Relaxed surfaces of SnFe3 (P63/mmc)

Miller indices refer to the conventional cell with roughly a = 5.3 Å, c = 4.3 Å. A slab's termination, or an adsorbate's site, needn't be the most stable one. Unless it was free, the lattice is the bulk crystal's, which may come from another functional.

A (10-10) slab (18 Fe and 6 Sn atoms, net moment 48.1 μB), relaxed in r2SCAN:
24
Lattice="4.351 0 0 0 5.4841 0 0 0 26.945" pbc="T T F"
Sn 1.088 2.742 7.011
Fe 1.088 0 7.47
Fe 3.263 1.257 8.002
Fe 3.263 4.227 8.002
Fe 1.088 1.298 9.467
Fe 1.088 4.186 9.467
Fe 3.263 0 10.12
Sn 3.263 2.742 10.311
Sn 1.088 0 11.88
Fe 1.088 2.742 12.066
Fe 3.263 1.493 12.751
Fe 3.263 3.991 12.751
Fe 1.088 1.493 14.194
Fe 1.088 3.991 14.194
Fe 3.263 2.742 14.879
Sn 3.263 0 15.065
Sn 1.088 2.742 16.634
Fe 1.088 0 16.825
Fe 3.263 1.298 17.478
Fe 3.263 4.186 17.478
Fe 1.088 1.257 18.943
Fe 1.088 4.227 18.943
Fe 3.263 0 19.475
Sn 3.263 2.742 19.934

A (21-30) slab (36 Fe and 12 Sn atoms, net moment 96 μB), relaxed in r2SCAN:
48
Lattice="4.351 0 0 0 14.5096 0 0 0 25.9598" pbc="T T F"
Fe 1.088 0.645 7.424
Sn 1.088 3.291 7.792
Fe 3.263 13.876 7.754
Fe 3.263 1.655 8.426
Sn 3.263 11.461 8.873
Fe 1.088 13.189 8.936
Fe 1.088 5.61 9.12
Fe 3.263 4.279 9.305
Sn 1.088 8.263 9.428
Fe 1.088 1.048 9.733
Fe 3.263 6.662 10.054
Fe 3.263 14.128 10.087
Fe 1.088 3.721 10.591
Fe 1.088 10.829 10.579
Fe 3.263 9.456 10.795
Sn 3.263 2.141 11.078
Fe 1.088 6.124 11.439
Fe 3.263 11.802 11.632
Sn 1.088 13.497 11.605
Fe 3.263 4.784 11.687
Fe 1.088 8.913 12.125
Fe 1.088 1.478 12.726
Sn 3.263 7.315 12.655
Fe 3.263 0.176 12.93
Fe 1.088 11.224 13.03
Fe 3.263 9.922 13.234
Sn 1.088 4.086 13.305
Fe 3.263 2.488 13.835
Fe 1.088 6.616 14.273
Fe 1.088 14.108 14.327
Sn 3.263 12.412 14.355
Fe 3.263 5.277 14.521
Sn 1.088 9.26 14.882
Fe 1.088 1.944 15.165
Fe 3.263 0.572 15.381
Fe 3.263 7.679 15.369
Fe 1.088 4.738 15.906
Fe 1.088 11.782 15.873
Fe 3.263 10.353 16.227
Sn 3.263 3.137 16.532
Fe 1.088 7.122 16.655
Fe 3.263 5.791 16.84
Fe 3.263 12.721 17.024
Sn 1.088 14.449 17.087
Fe 1.088 9.745 17.533
Sn 3.263 8.109 18.168
Fe 1.088 12.034 18.206
Fe 3.263 10.755 18.536

A (0001) slab (18 Fe and 6 Sn atoms, net moment 48.9 μB), relaxed in r2SCAN:
24
Lattice="5.4841 0 0 -2.742 4.7494 0 0 0 25.1575" pbc="T T F"
Sn 0 3.166 6.8
Fe 1.292 0.746 7.243
Fe 4.192 0.746 7.243
Fe 2.742 3.257 7.243
Fe 0 1.456 9.279
Fe -1.481 4.021 9.279
Fe 1.481 4.021 9.279
Sn 2.742 1.583 9.392
Fe 1.228 0.709 11.491
Fe 4.256 0.709 11.491
Sn 0 3.166 11.484
Fe 2.742 3.332 11.491
Fe 0 1.418 13.666
Sn 2.742 1.583 13.674
Fe -1.514 4.04 13.666
Fe 1.514 4.04 13.666
Sn 0 3.166 15.765
Fe 1.261 0.728 15.879
Fe 4.223 0.728 15.879
Fe 2.742 3.294 15.879
Fe 0 1.492 17.915
Fe -1.45 4.003 17.915
Fe 1.45 4.003 17.915
Sn 2.742 1.583 18.358

A (11-20) slab (24 Fe and 8 Sn atoms, net moment 64.3 μB), relaxed in r2SCAN:
32
Lattice="4.351 0 0 0 9.4987 0 0 0 24.9848" pbc="T T F"
Fe 3.263 4.1 7.448
Fe 1.088 5.399 7.448
Sn 3.263 1.556 8.193
Sn 1.088 7.943 8.193
Fe 1.088 3.234 8.562
Fe 3.263 6.265 8.562
Fe 1.088 0.703 9.791
Fe 3.263 4.03 9.795
Fe 1.088 5.469 9.795
Fe 3.263 8.796 9.791
Fe 3.263 1.477 10.971
Fe 1.088 8.022 10.971
Sn 1.088 3.136 11.236
Sn 3.263 6.363 11.236
Fe 1.088 0.653 12.254
Fe 3.263 8.846 12.254
Fe 3.263 4.097 12.731
Fe 1.088 5.402 12.731
Sn 3.263 1.613 13.749
Sn 1.088 7.885 13.749
Fe 1.088 3.272 14.013
Fe 3.263 6.227 14.013
Fe 1.088 0.72 15.19
Fe 3.263 4.046 15.194
Fe 1.088 5.452 15.194
Fe 3.263 8.779 15.19
Fe 3.263 1.515 16.423
Fe 1.088 7.983 16.423
Sn 1.088 3.193 16.791
Sn 3.263 6.306 16.791
Fe 1.088 0.65 17.536
Fe 3.263 8.849 17.536
